Relaxed structures: I4/mmm Ca2ZnN2(001) on I4mm Pb2ZrTiO6(110) [perovskite (100)]

5 cells of Ca2ZnN2(001) on 2 of Pb2ZrTiO6(110), with [120] along [1-10]; the film is strained by +4.0% and +0.9% in the plane and −0.8% along its normal. The learned potential PET-MAD placed the film on the substrate, for up to three pairs of terminations. DFT then relaxed up to 6 Å on each side of the interface, with the rest of the substrate held and the rest of the film rigid, and the same atoms of each slab alone.

The interface (40 Ca, 40 N, 60 O, 20 Pb, 10 Ti, 20 Zn and 10 Zr atoms), relaxed in r2SCAN+rVV10:
200
Lattice="5.5953 5.7694 0 -5.9489 5.7694 0 0 0 56" pbc="T T F"
Pb 1.295 1.424 6.58
O -0.97 1.56 6.551
Pb 1.118 7.194 6.58
O -1.147 7.33 6.551
O 1.714 3.699 6.681
Pb -1.673 3.858 6.65
O 1.538 9.468 6.681
Pb -1.85 9.628 6.65
O -0.028 5.157 8.442
O -0.205 10.926 8.442
Ti 1.473 4.09 8.502
O -2.957 5.531 8.469
O 2.815 5.531 8.469
Zr -1.453 6.898 8.545
Zr 4.319 6.898 8.545
Ti 1.296 9.859 8.502
O 0.628 2.261 8.646
O -2.338 2.858 8.601
O 0.451 8.031 8.646
O -2.515 8.627 8.601
O -4.027 3.916 10.513
O 1.745 3.916 10.513
O -1.053 1.112 10.634
Pb -1.587 4.093 10.606
O -1.23 6.881 10.634
Pb -1.764 9.862 10.606
Pb -4.517 7.1 10.659
Pb 1.255 7.1 10.659
Ti -1.277 1.239 12.592
O 0.276 2.449 12.592
O -2.594 2.515 12.592
Zr -4.265 4.136 12.592
Zr 1.508 4.136 12.592
O -2.616 5.418 12.592
O 3.156 5.418 12.592
O -5.667 5.496 12.592
O 0.105 5.496 12.592
Ti -1.454 7.008 12.592
O 0.1 8.218 12.592
O -2.77 8.285 12.592
O -1.081 1.049 14.542
O -1.258 6.818 14.542
Pb -1.526 4.279 14.601
Pb -4.501 7.164 14.601
Pb 1.271 7.164 14.601
Pb -1.703 10.049 14.601
O -4.056 3.934 14.66
O 1.716 3.933 14.66
Zr -1.29 1.251 16.61
O 0.358 2.534 16.61
O -2.692 2.611 16.61
Ti -4.252 4.124 16.61
Ti 1.52 4.124 16.61
O -2.698 5.334 16.61
O 3.074 5.334 16.61
O -5.568 5.4 16.61
O 0.204 5.4 16.61
Zr -1.467 7.021 16.61
O 0.182 8.303 16.61
O -2.869 8.38 16.61
O -4.056 3.934 18.561
O 1.716 3.933 18.561
Pb -1.526 4.279 18.619
Pb -4.501 7.164 18.619
Pb 1.271 7.164 18.619
Pb -1.703 10.049 18.619
O -1.081 1.049 18.678
O -1.258 6.818 18.678
O 0.32 2.466 20.591
Zr 1.546 4.177 20.592
O 0.082 5.486 20.638
O 3.161 5.477 20.568
Ti -1.475 7.02 20.637
O -2.832 8.241 20.595
O 0.072 8.199 20.56
O -2.546 2.539 20.655
O -2.654 5.414 20.701
O -5.581 5.557 20.692
Ti 4.311 6.964 20.665
Zr 1.309 9.843 20.663
Pb -4.436 7.048 22.322
Pb -1.563 4.127 22.502
O -0.935 1.21 22.632
O -1.319 6.94 22.594
O 1.633 4.053 22.653
Pb 1.146 7.112 22.664
O 1.439 9.503 22.717
Pb -1.368 9.855 23.305
Ti 1.477 4.361 24.395
O -2.76 5.126 24.518
O 0.034 5.478 24.588
O -2.896 8.479 24.643
Zr -0.867 1.295 24.697
O -2.534 2.51 24.67
O 3.014 5.478 24.742
Zr -1.728 6.827 24.682
O 0.422 2.848 24.847
O 0.043 8.252 24.792
O 0.025 11.167 24.8
Ti 1.646 9.428 24.898
Ca -1.153 4.101 26.315
Ca 2.314 2.748 26.778
Ca 2.911 5.958 26.924
N -2.109 6.593 26.861
N 1.783 9.325 26.854
N -0.726 1.57 26.98
Ca -5.29 5.422 26.986
Ca -0.175 7.94 27.041
N 1.003 4.696 27.257
N -1.581 9.802 27.317
Zn -2.423 6.436 28.684
Zn 1.99 9.087 28.695
Zn -0.474 1.893 28.77
Zn 0.781 5.146 28.96
Zn -1.672 9.909 29.07
N -2.708 6.513 30.502
N 1.848 8.86 30.503
N -0.271 1.942 30.599
N 0.736 5.431 30.75
Ca 2.001 3.043 30.847
Ca -5.004 5.409 30.846
N -1.699 10.028 30.84
Ca -1.471 4.222 30.861
Ca 3.035 6.516 30.866
Ca -0.412 7.666 30.864
Ca -0.269 1.918 33.022
Ca 0.779 5.38 33.022
Ca -2.719 6.534 33.022
Ca 1.828 8.841 33.022
Ca -1.671 9.995 33.022
N 2.005 3.072 33.221
N -1.494 4.226 33.221
N -4.993 5.38 33.221
N 3.053 6.533 33.221
N -0.446 7.687 33.221
Zn 2.004 3.071 35.045
Zn -1.494 4.225 35.045
Zn -4.993 5.379 35.045
Zn 3.053 6.533 35.045
Zn -0.446 7.687 35.045
N 2.005 3.072 36.87
N -1.494 4.226 36.87
N -4.992 5.38 36.87
N 3.053 6.534 36.87
N -0.446 7.688 36.87
Ca -0.269 1.918 37.071
Ca 0.78 5.38 37.071
Ca -2.719 6.533 37.071
Ca 1.828 8.841 37.071
Ca -1.67 9.995 37.071
Ca 2.004 3.072 39.237
Ca -1.494 4.226 39.237
Ca -4.993 5.38 39.237
Ca 3.053 6.534 39.237
Ca -0.446 7.688 39.237
N -0.269 1.918 39.436
N 0.78 5.38 39.436
N -2.719 6.533 39.436
N 1.828 8.841 39.436
N -1.671 9.995 39.436
Zn -0.269 1.917 41.261
Zn 0.779 5.379 41.261
Zn -2.719 6.533 41.261
Zn 1.828 8.841 41.261
Zn -1.671 9.995 41.261
N -0.269 1.918 43.085
N 0.78 5.38 43.085
N -2.719 6.534 43.085
N 1.828 8.842 43.085
N -1.671 9.995 43.085
Ca 2.005 3.072 43.286
Ca -1.494 4.226 43.286
Ca -4.992 5.38 43.286
Ca 3.053 6.533 43.286
Ca -0.445 7.687 43.286
Ca -0.27 1.918 45.428
Ca 0.779 5.38 45.428
Ca -2.72 6.534 45.428
Ca 1.827 8.841 45.428
Ca -1.672 9.995 45.428
N 2.009 3.069 45.623
N -1.49 4.223 45.623
N -4.988 5.377 45.623
N 3.057 6.53 45.623
N -0.441 7.684 45.623
Zn 2.007 3.074 47.443
Zn -1.491 4.228 47.443
Zn -4.99 5.382 47.443
Zn 3.056 6.536 47.443
Zn -0.443 7.69 47.443
N 2.006 3.077 49.268
N -1.492 4.231 49.268
N -4.991 5.385 49.268
N 3.055 6.538 49.268
N -0.444 7.692 49.268
Ca -0.267 1.922 49.483
Ca 0.782 5.384 49.483
Ca -2.717 6.538 49.483
Ca 1.83 8.846 49.483
Ca -1.668 9.999 49.483

The strained slab of I4/mmm Ca2ZnN2(001) alone (40 Ca, 40 N and 20 Zn atoms), relaxed in r2SCAN+rVV10:
100
Lattice="5.5953 5.7694 0 -5.9489 5.7694 0 0 0 35.84" pbc="T T F"
Ca 1.974 3.071 6.606
Ca -1.525 4.226 6.606
Ca -5.024 5.38 6.606
Ca 3.022 6.534 6.606
Ca -0.476 7.687 6.606
N -0.305 1.927 6.792
N 0.742 5.389 6.792
N -2.756 6.543 6.792
N 1.791 8.85 6.792
N -1.708 10.004 6.793
Zn -0.298 1.916 8.617
Zn 0.75 5.378 8.617
Zn -2.748 6.532 8.617
Zn 1.798 8.84 8.617
Zn -1.7 9.993 8.617
N -0.292 1.908 10.436
N 0.756 5.37 10.436
N -2.742 6.524 10.436
N 1.804 8.831 10.436
N -1.695 9.986 10.436
Ca 1.979 3.065 10.64
Ca -1.52 4.219 10.64
Ca -5.019 5.373 10.64
Ca 3.027 6.526 10.64
Ca -0.471 7.68 10.64
Ca -0.293 1.91 12.789
Ca 0.755 5.371 12.789
Ca -2.743 6.525 12.789
Ca 1.803 8.833 12.789
Ca -1.695 9.987 12.789
N 1.98 3.063 12.988
N -1.518 4.217 12.988
N -5.017 5.371 12.988
N 3.029 6.525 12.988
N -0.47 7.679 12.988
Zn 1.98 3.063 14.813
Zn -1.518 4.216 14.813
Zn -5.017 5.37 14.813
Zn 3.028 6.524 14.813
Zn -0.47 7.678 14.813
N 1.98 3.064 16.637
N -1.518 4.218 16.637
N -5.017 5.371 16.637
N 3.029 6.525 16.637
N -0.47 7.679 16.637
Ca -0.293 1.909 16.838
Ca 0.756 5.371 16.838
Ca -2.743 6.525 16.838
Ca 1.804 8.832 16.838
Ca -1.695 9.986 16.838
Ca 1.98 3.063 19.004
Ca -1.518 4.217 19.004
Ca -5.017 5.371 19.004
Ca 3.029 6.525 19.004
Ca -0.47 7.679 19.004
N -0.293 1.909 19.203
N 0.755 5.371 19.203
N -2.743 6.525 19.203
N 1.804 8.833 19.203
N -1.695 9.986 19.203
Zn -0.293 1.909 21.028
Zn 0.755 5.37 21.028
Zn -2.744 6.524 21.028
Zn 1.803 8.832 21.028
Zn -1.695 9.986 21.028
N -0.293 1.91 22.852
N 0.755 5.371 22.852
N -2.743 6.525 22.852
N 1.804 8.833 22.852
N -1.695 9.987 22.852
Ca 1.981 3.063 23.053
Ca -1.518 4.217 23.053
Ca -5.016 5.371 23.053
Ca 3.029 6.525 23.053
Ca -0.47 7.679 23.053
Ca -0.294 1.91 25.196
Ca 0.755 5.371 25.196
Ca -2.744 6.525 25.196
Ca 1.803 8.833 25.196
Ca -1.696 9.987 25.196
N 1.985 3.06 25.39
N -1.514 4.214 25.39
N -5.013 5.368 25.39
N 3.033 6.522 25.39
N -0.466 7.676 25.39
Zn 1.983 3.066 27.21
Zn -1.515 4.22 27.21
Zn -5.014 5.373 27.21
Zn 3.031 6.527 27.21
Zn -0.467 7.681 27.21
N 1.982 3.068 29.035
N -1.516 4.222 29.035
N -5.015 5.376 29.035
N 3.03 6.53 29.035
N -0.468 7.684 29.035
Ca -0.291 1.914 29.251
Ca 0.758 5.375 29.251
Ca -2.741 6.529 29.251
Ca 1.806 8.837 29.251
Ca -1.693 9.991 29.251

The interface (40 Ca, 40 N, 60 O, 20 Pb, 10 Ti, 20 Zn and 10 Zr atoms), relaxed in r2SCAN+rVV10:
200
Lattice="5.5953 5.7694 0 -5.9489 5.7694 0 0 0 57.6" pbc="T T F"
O 0.216 2.483 7.246
O 0.039 8.253 7.246
O -2.594 2.519 7.333
Zr -4.258 4.131 7.329
Zr 1.514 4.131 7.329
O -2.659 5.479 7.254
O 0.097 5.491 7.311
O 3.113 5.479 7.254
O -2.771 8.288 7.333
O -0.08 11.26 7.311
Ti -1.272 1.241 7.43
Ti -1.449 7.011 7.43
Pb -1.467 4.229 9.097
Pb -4.43 7.129 9.122
Pb 1.342 7.129 9.122
Pb -1.644 9.998 9.097
O -1.112 1.079 9.225
O -1.289 6.848 9.225
O 1.671 3.965 9.277
O 1.494 9.734 9.277
O 0.354 2.541 11.295
Ti 1.515 4.126 11.297
O -2.693 5.32 11.291
O 3.079 5.32 11.291
O -5.551 5.396 11.281
O 0.221 5.396 11.281
Zr -1.466 7.015 11.306
Zr 4.306 7.015 11.306
O 0.177 8.31 11.295
O -2.873 8.36 11.257
O 2.899 8.36 11.257
Ti 1.338 9.896 11.297
O -4.056 3.934 13.222
O 1.716 3.933 13.222
O -1.081 1.049 13.34
Pb -1.526 4.279 13.281
O -1.258 6.818 13.34
Pb -4.501 7.164 13.281
Pb 1.271 7.164 13.281
Pb -1.703 10.049 13.281
Ti -1.277 1.239 15.29
O 0.276 2.449 15.29
O -2.594 2.515 15.29
Zr -4.265 4.136 15.29
Zr 1.508 4.136 15.29
O -2.616 5.418 15.29
O 3.156 5.418 15.29
O -5.667 5.496 15.29
O 0.105 5.496 15.29
Ti -1.454 7.008 15.29
O 0.1 8.218 15.29
O -2.77 8.285 15.29
O -1.081 1.049 17.241
O -1.258 6.818 17.241
Pb -1.526 4.279 17.299
Pb -4.501 7.164 17.299
Pb 1.271 7.164 17.299
Pb -1.703 10.049 17.299
O -4.056 3.934 17.358
O 1.716 3.933 17.358
Zr -1.29 1.251 19.309
O 0.358 2.534 19.309
O -2.692 2.611 19.309
Ti -4.252 4.124 19.309
Ti 1.52 4.124 19.309
O -2.698 5.334 19.309
O 3.074 5.334 19.309
O -5.568 5.4 19.309
O 0.204 5.4 19.309
Zr -1.467 7.021 19.309
O 0.182 8.303 19.309
O -2.869 8.38 19.309
O -4.003 3.971 21.24
O 1.631 3.899 21.287
Pb -1.475 4.269 21.261
Pb -4.546 7.207 21.311
Pb 1.329 7.174 21.286
Pb -1.778 10.027 21.327
O -1.082 1.151 21.377
O -1.188 6.708 21.358
O 3.038 5.481 23.14
O -2.689 8.335 23.1
O 0.109 8.268 23.137
Zr -4.287 4.191 23.285
Ti 4.205 6.974 23.323
Ti -1.376 7.103 23.262
O -0.125 11.309 23.34
O 0.23 2.428 23.448
O -2.642 2.562 23.359
O -2.626 5.489 23.374
Zr 1.565 4.055 23.461
O 0.065 5.38 23.518
Pb -1.454 4.746 25.121
Pb 0.928 1.18 25.327
O 4.2 6.78 25.307
O -1.224 7.068 25.259
O 2.027 3.543 25.412
Pb -1.547 9.479 25.382
O 1.451 9.774 25.359
Pb 1.819 7.518 25.476
Ca 2.143 2.916 27.642
Ca -4.414 4.579 27.567
Ca 3.646 6.101 27.571
Ca -0.47 6.938 27.582
N 2.278 8.171 27.846
N -1.377 9.422 27.794
N 0.147 1.446 27.943
Ca -1.12 3.593 27.961
N 0.971 4.925 28.036
N -2.379 5.691 28.02
Zn -1.336 9.417 29.648
Zn 2.146 8.129 29.682
Zn 0.184 1.322 29.757
Zn 1.091 4.927 29.826
Zn -2.419 5.898 29.808
N 2.172 8.244 31.503
N -1.316 9.416 31.471
N 0.096 1.319 31.571
N 1.137 4.807 31.632
N -2.383 5.97 31.618
Ca 2.354 2.494 31.762
Ca -1.136 3.643 31.776
Ca -4.638 4.792 31.753
Ca 3.407 5.948 31.753
Ca -0.112 7.101 31.763
Ca 0.082 1.335 33.918
Ca 1.13 4.796 33.918
Ca -2.369 5.95 33.918
Ca 2.178 8.258 33.918
Ca -1.32 9.412 33.918
N 2.355 2.488 34.117
N -1.143 3.642 34.117
N -4.642 4.796 34.117
N 3.404 5.95 34.117
N -0.095 7.104 34.117
Zn 2.355 2.488 35.942
Zn -1.144 3.642 35.942
Zn -4.642 4.796 35.942
Zn 3.403 5.949 35.942
Zn -0.095 7.103 35.942
N 2.355 2.489 37.766
N -1.143 3.643 37.766
N -4.642 4.797 37.766
N 3.404 5.95 37.766
N -0.095 7.104 37.766
Ca 0.082 1.335 37.967
Ca 1.131 4.796 37.967
Ca -2.368 5.95 37.967
Ca 2.179 8.258 37.967
Ca -1.32 9.412 37.967
Ca 2.355 2.489 40.133
Ca -1.143 3.643 40.133
Ca -4.642 4.796 40.133
Ca 3.404 5.95 40.133
Ca -0.095 7.104 40.133
N 0.082 1.335 40.333
N 1.13 4.796 40.333
N -2.368 5.95 40.333
N 2.179 8.258 40.333
N -1.32 9.412 40.333
Zn 0.082 1.334 42.157
Zn 1.13 4.796 42.157
Zn -2.369 5.949 42.157
Zn 2.178 8.257 42.157
Zn -1.32 9.411 42.157
N 0.082 1.335 43.981
N 1.13 4.797 43.981
N -2.368 5.95 43.981
N 2.179 8.258 43.981
N -1.32 9.412 43.981
Ca 2.356 2.488 44.183
Ca -1.143 3.642 44.183
Ca -4.642 4.796 44.183
Ca 3.404 5.95 44.183
Ca -0.095 7.104 44.183
Ca 0.081 1.335 46.325
Ca 1.13 4.796 46.325
Ca -2.369 5.95 46.325
Ca 2.178 8.258 46.325
Ca -1.321 9.412 46.325
N 2.36 2.485 46.519
N -1.139 3.639 46.519
N -4.638 4.793 46.519
N 3.408 5.947 46.519
N -0.091 7.101 46.519
Zn 2.358 2.491 48.339
Zn -1.141 3.645 48.339
Zn -4.639 4.799 48.339
Zn 3.406 5.953 48.339
Zn -0.092 7.106 48.339
N 2.357 2.493 50.164
N -1.142 3.647 50.164
N -4.64 4.801 50.164
N 3.405 5.955 50.164
N -0.093 7.109 50.164
Ca 0.084 1.339 50.38
Ca 1.133 4.801 50.38
Ca -2.366 5.955 50.38
Ca 2.181 8.262 50.38
Ca -1.318 9.416 50.38
